Relaxed structures: P4/nmm LaOF(101) on P63/mmc MoTe2(0001)

3 cells of LaOF(101) on 8 of MoTe2(0001), with [10-1] along [11-20]; the film is strained by +0.9% and +0.2% in the plane and −0.4% along its normal. The learned potential PET-MAD placed the film on the substrate, for up to three pairs of terminations. DFT then relaxed up to 6 Å on each side of the interface, with the rest of the substrate held and the rest of the film rigid, and the same atoms of each slab alone.

The interface (36 F, 36 La, 32 Mo, 36 O and 64 Te atoms), relaxed in r2SCAN+rVV10:
204
Lattice="7.0916 0 0 0 12.2831 0 0 0 60.48" pbc="T T F"
Te 1.768 1.024 7.277
Te 5.314 1.024 7.277
Te 3.541 4.094 7.277
Te 7.087 4.094 7.277
Te 1.768 7.165 7.277
Te 5.314 7.165 7.277
Te 3.541 10.236 7.277
Te 7.087 10.236 7.277
Mo 3.539 2.048 9.067
Mo 7.085 2.048 9.067
Mo 1.766 5.119 9.067
Mo 5.312 5.119 9.067
Mo 3.539 8.19 9.067
Mo 7.085 8.19 9.067
Mo 1.766 11.26 9.067
Mo 5.312 11.26 9.067
Te 1.767 1.024 10.861
Te 5.313 1.024 10.861
Te 3.54 4.094 10.861
Te 7.086 4.094 10.861
Te 1.767 7.165 10.861
Te 5.313 7.165 10.861
Te 3.54 10.236 10.861
Te 7.086 10.236 10.861
Te 0 2.047 14.339
Te 3.546 2.047 14.339
Te 1.773 5.118 14.339
Te 5.319 5.118 14.339
Te 0 8.189 14.339
Te 3.546 8.189 14.339
Te 1.773 11.259 14.339
Te 5.319 11.259 14.339
Mo 1.773 1.024 16.134
Mo 5.319 1.024 16.134
Mo 0 4.094 16.134
Mo 3.546 4.094 16.134
Mo 1.773 7.165 16.134
Mo 5.319 7.165 16.134
Mo 0 10.236 16.134
Mo 3.546 10.236 16.134
Te 0 2.047 17.929
Te 3.546 2.047 17.929
Te 1.773 5.118 17.929
Te 5.319 5.118 17.929
Te 0 8.189 17.929
Te 3.546 8.189 17.929
Te 1.773 11.259 17.929
Te 5.319 11.259 17.929
Te 1.773 1.024 21.458
Te 5.319 1.024 21.458
Te 0 4.094 21.458
Te 3.546 4.094 21.458
Te 1.773 7.165 21.458
Te 5.319 7.165 21.458
Te 0 10.236 21.458
Te 3.546 10.236 21.458
Mo 0 2.047 23.254
Mo 3.546 2.047 23.254
Mo 1.773 5.118 23.254
Mo 5.319 5.118 23.254
Mo 0 8.189 23.254
Mo 3.546 8.189 23.254
Mo 1.773 11.259 23.254
Mo 5.319 11.259 23.254
Te 1.773 1.024 25.049
Te 5.319 1.024 25.049
Te 0 4.094 25.049
Te 3.546 4.094 25.049
Te 1.773 7.165 25.049
Te 5.319 7.165 25.049
Te 0 10.236 25.049
Te 3.546 10.236 25.049
Te 7.061 2.046 28.549
Te 3.514 2.061 28.547
Te 1.733 11.261 28.538
Te 5.27 11.264 28.542
Te 1.727 5.119 28.561
Te 5.281 5.12 28.558
Te 3.515 8.175 28.55
Te 7.056 8.195 28.555
Mo 1.75 1.02 30.336
Mo 5.28 1.03 30.337
Mo 1.737 7.174 30.347
Mo 3.495 10.227 30.33
Mo 7.048 10.253 30.336
Mo 3.508 4.101 30.351
Mo 7.041 4.085 30.353
Mo 5.292 7.166 30.356
Te 7.07 2.022 32.133
Te 3.513 2.053 32.138
Te 1.716 5.122 32.128
Te 3.52 8.184 32.141
Te 7.061 8.215 32.136
Te 1.734 11.262 32.138
Te 5.253 11.263 32.114
Te 5.277 5.122 32.155
O 5.952 3.017 35.141
O 5.956 7.103 35.148
F 2.322 0.961 35.182
F 2.32 9.163 35.181
O 5.994 11.199 35.178
F 2.355 5.058 35.256
La 6.934 0.972 35.819
La 6.913 5.061 35.812
La 6.934 9.149 35.821
La 3.743 3.009 36.006
La 3.745 7.108 36.007
La 3.747 11.2 36.01
O 4.761 0.965 36.73
O 4.775 5.061 36.74
O 4.758 9.155 36.73
F 1.197 3.004 36.772
F 1.198 7.113 36.773
F 1.225 11.203 36.783
F 0.037 0.965 38.347
F 0.042 5.059 38.346
F 0.037 9.155 38.348
O 3.607 3.012 38.365
O 3.607 7.107 38.366
O 3.612 11.201 38.366
La 4.62 0.965 39.095
La 4.621 5.059 39.097
La 4.62 9.154 39.097
La 1.404 3.015 39.302
La 1.405 7.107 39.301
La 1.404 11.203 39.302
O 2.423 0.964 40.023
F 5.974 3.013 40.024
O 2.423 5.059 40.023
F 5.974 7.107 40.024
O 2.423 9.153 40.023
F 5.974 11.202 40.024
F 4.806 0.965 41.687
O 1.266 3.013 41.687
F 4.806 5.059 41.687
O 1.266 7.107 41.687
F 4.806 9.153 41.687
O 1.266 11.202 41.687
La 2.284 0.974 42.403
La 2.284 5.069 42.403
La 2.284 9.163 42.403
La 6.166 3.004 42.618
La 6.166 7.098 42.618
La 6.166 11.193 42.618
O 0.09 0.964 43.334
F 3.641 3.013 43.335
O 0.09 5.059 43.334
F 3.641 7.107 43.335
O 0.09 9.153 43.334
F 3.641 11.202 43.335
F 2.474 0.965 44.998
O 6.025 3.013 44.998
F 2.474 5.059 44.998
O 6.025 7.107 44.998
F 2.474 9.153 44.998
O 6.025 11.202 44.998
La 7.043 0.974 45.714
La 7.043 5.069 45.714
La 7.043 9.163 45.714
La 3.834 3.004 45.93
La 3.834 7.098 45.93
La 3.834 11.193 45.93
O 4.849 0.964 46.645
F 1.308 3.013 46.646
O 4.849 5.059 46.645
F 1.308 7.107 46.646
O 4.849 9.153 46.645
F 1.308 11.202 46.646
F 0.141 0.965 48.309
O 3.692 3.013 48.309
F 0.141 5.059 48.309
O 3.692 7.107 48.309
F 0.141 9.153 48.309
O 3.692 11.202 48.309
La 4.707 0.965 49.032
La 4.707 5.06 49.032
La 4.707 9.154 49.032
La 1.5 3.009 49.242
La 1.5 7.104 49.242
La 1.5 11.198 49.242
O 2.508 0.967 49.97
F 6.078 3.012 49.989
O 2.508 5.061 49.97
F 6.078 7.106 49.989
O 2.508 9.155 49.97
F 6.078 11.201 49.989
F 4.911 0.964 51.561
O 1.347 3.013 51.592
F 4.911 5.058 51.561
O 1.347 7.108 51.592
F 4.911 9.152 51.561
O 1.347 11.202 51.592
La 2.368 0.966 52.336
La 2.368 5.061 52.336
La 2.368 9.155 52.336
La 6.295 3.016 52.536
La 6.295 7.11 52.536
La 6.295 11.204 52.536
O 0.17 0.965 53.206
F 3.761 3.014 53.203
O 0.17 5.06 53.206
F 3.761 7.109 53.203
O 0.17 9.154 53.206
F 3.761 11.203 53.203

The strained slab of P4/nmm LaOF(101) alone (36 F, 36 La and 36 O atoms), relaxed in r2SCAN+rVV10:
108
Lattice="7.0916 0 0 0 12.2831 0 0 0 32" pbc="T T F"
F 2.307 0.963 6.99
O 5.95 3.011 6.979
F 2.307 5.058 6.99
O 5.95 7.105 6.979
F 2.307 9.151 6.99
O 5.95 11.199 6.979
La 6.908 0.964 7.649
La 6.907 5.058 7.649
La 6.907 9.152 7.649
La 3.733 3.011 7.839
La 3.733 7.105 7.839
La 3.733 11.199 7.839
O 4.742 0.963 8.569
F 1.194 3.011 8.611
O 4.742 5.058 8.569
F 1.194 7.105 8.611
O 4.742 9.152 8.569
F 1.194 11.199 8.611
F 0.025 0.964 10.176
O 3.596 3.011 10.198
F 0.025 5.059 10.176
O 3.596 7.105 10.199
F 0.025 9.153 10.176
O 3.596 11.2 10.199
La 4.609 0.964 10.933
La 4.609 5.058 10.933
La 4.609 9.152 10.933
La 1.392 3.012 11.136
La 1.392 7.106 11.136
La 1.392 11.2 11.136
O 2.411 0.963 11.859
F 5.962 3.012 11.861
O 2.411 5.058 11.859
F 5.962 7.107 11.861
O 2.411 9.152 11.859
F 5.962 11.201 11.861
F 4.794 0.964 13.523
O 1.254 3.012 13.524
F 4.794 5.058 13.523
O 1.254 7.107 13.524
F 4.794 9.152 13.523
O 1.254 11.201 13.524
La 2.272 0.973 14.239
La 2.272 5.068 14.239
La 2.272 9.162 14.239
La 6.154 3.003 14.455
La 6.154 7.098 14.455
La 6.154 11.192 14.455
O 0.078 0.963 15.17
F 3.629 3.012 15.172
O 0.078 5.058 15.17
F 3.629 7.107 15.172
O 0.078 9.152 15.17
F 3.629 11.201 15.172
F 2.461 0.964 16.834
O 6.013 3.012 16.835
F 2.461 5.058 16.834
O 6.013 7.107 16.835
F 2.461 9.152 16.834
O 6.013 11.201 16.835
La 7.031 0.973 17.55
La 7.031 5.068 17.55
La 7.031 9.162 17.55
La 3.822 3.003 17.766
La 3.822 7.098 17.766
La 3.822 11.192 17.766
O 4.837 0.963 18.481
F 1.296 3.012 18.483
O 4.837 5.058 18.481
F 1.296 7.107 18.483
O 4.837 9.152 18.481
F 1.296 11.201 18.483
F 0.129 0.964 20.145
O 3.68 3.012 20.146
F 0.129 5.058 20.145
O 3.68 7.107 20.146
F 0.129 9.152 20.145
O 3.68 11.201 20.146
La 4.695 0.964 20.869
La 4.695 5.059 20.869
La 4.695 9.153 20.869
La 1.488 3.008 21.078
La 1.488 7.103 21.078
La 1.488 11.197 21.078
O 2.495 0.966 21.807
F 6.066 3.011 21.826
O 2.495 5.06 21.807
F 6.066 7.105 21.826
O 2.495 9.154 21.807
F 6.066 11.2 21.826
F 4.899 0.963 23.398
O 1.335 3.012 23.429
F 4.899 5.057 23.398
O 1.335 7.107 23.429
F 4.899 9.152 23.398
O 1.335 11.201 23.429
La 2.356 0.966 24.173
La 2.356 5.06 24.173
La 2.356 9.154 24.173
La 6.283 3.015 24.372
La 6.283 7.109 24.372
La 6.283 11.204 24.372
O 0.158 0.965 25.043
F 3.749 3.013 25.039
O 0.158 5.059 25.043
F 3.749 7.108 25.039
O 0.158 9.153 25.043
F 3.749 11.202 25.039
